Relaxed surfaces of La2NiIr2 (Immm)

Miller indices refer to the conventional cell with roughly a = 4.3 Å, b = 5.7 Å, c = 8.7 Å. A slab's termination, or an adsorbate's site, needn't be the most stable one. Unless it was free, the lattice is the bulk crystal's, which may come from another functional.

A (001) slab (4 Ir, 4 La and 2 Ni atoms), relaxed in RPBE:
10
Lattice="4.3614 0 0 0 5.7117 0 0 0 23.4572" pbc="T T F"
La 0 0 7.994
Ir 2.181 1.481 9.5
Ni 0 2.856 9.491
Ir 2.181 4.231 9.5
La 0 0 11.337
La 2.181 2.856 12.12
Ni 2.181 0 13.966
Ir 0 1.375 13.957
Ir 0 4.336 13.957
La 2.181 2.856 15.463

A (001) slab with CO added as an adsorbate (1 C, 8 Ir, 8 La, 4 Ni and 1 O atoms), relaxed in RPBE with the first 12 atoms held:
22
Lattice="4.3614 5.7117 0 -4.3614 5.7117 0 0 0 23.4572" pbc="T T F"
La 0 0 6.744
La 0 5.712 6.744
Ni 0 2.856 8.241
Ni 0 8.568 8.241
Ir -2.181 4.231 8.25
Ir 2.181 4.231 8.25
Ir -2.181 7.192 8.25
Ir 2.181 7.192 8.25
La 0 0 10.087
La 0 5.712 10.087
La -2.181 2.856 10.87
La 2.181 2.856 10.87
Ni -2.362 5.712 12.555
Ir -0.113 1.445 12.707
Ni 2.086 5.712 12.723
Ir -0.113 9.979 12.707
Ir -0.114 4.25 12.823
Ir -0.114 7.174 12.823
C -0.933 5.712 13.912
La -2.478 3.249 14.376
La -2.478 8.175 14.375
O -1.422 5.712 15.125

A (001) slab with CO added as an adsorbate (1 C, 8 Ir, 8 La, 4 Ni and 1 O atoms), relaxed in RPBE with the first 12 atoms held:
22
Lattice="4.3614 5.7117 0 -4.3614 5.7117 0 0 0 23.4572" pbc="T T F"
La 0 0 6.744
La 0 5.712 6.744
Ni 0 2.856 8.241
Ni 0 8.568 8.241
Ir -2.181 4.231 8.25
Ir 2.181 4.231 8.25
Ir -2.181 7.192 8.25
Ir 2.181 7.192 8.25
La 0 0 10.087
La 0 5.712 10.087
La -2.181 2.856 10.87
La 2.181 2.856 10.87
Ir 0 1.463 12.718
Ni -2.241 5.712 12.719
Ni 2.241 5.712 12.719
Ir 0 9.96 12.718
Ir 0 4.262 12.83
Ir 0 7.162 12.828
C 0 5.713 14.182
La -2.181 2.855 14.318
La 2.181 2.855 14.318
O 0 5.714 15.425

A (001) slab (8 Ir, 8 La and 4 Ni atoms), relaxed in RPBE with the first 12 atoms held:
20
Lattice="4.3614 5.7117 0 -4.3614 5.7117 0 0 0 23.4572" pbc="T T F"
La 0 0 6.744
La 0 5.712 6.744
Ni 0 2.856 8.241
Ni 0 8.568 8.241
Ir -2.181 4.231 8.25
Ir 2.181 4.231 8.25
Ir -2.181 7.192 8.25
Ir 2.181 7.192 8.25
La 0 0 10.087
La 0 5.712 10.087
La -2.181 2.856 10.87
La 2.181 2.856 10.87
Ir -0.029 1.368 12.708
Ir -0.028 4.343 12.714
Ni -2.208 5.712 12.722
Ni 2.154 5.712 12.722
Ir -0.028 7.08 12.714
Ir -0.029 10.056 12.708
La 2.111 2.861 14.218
La 2.111 8.563 14.218
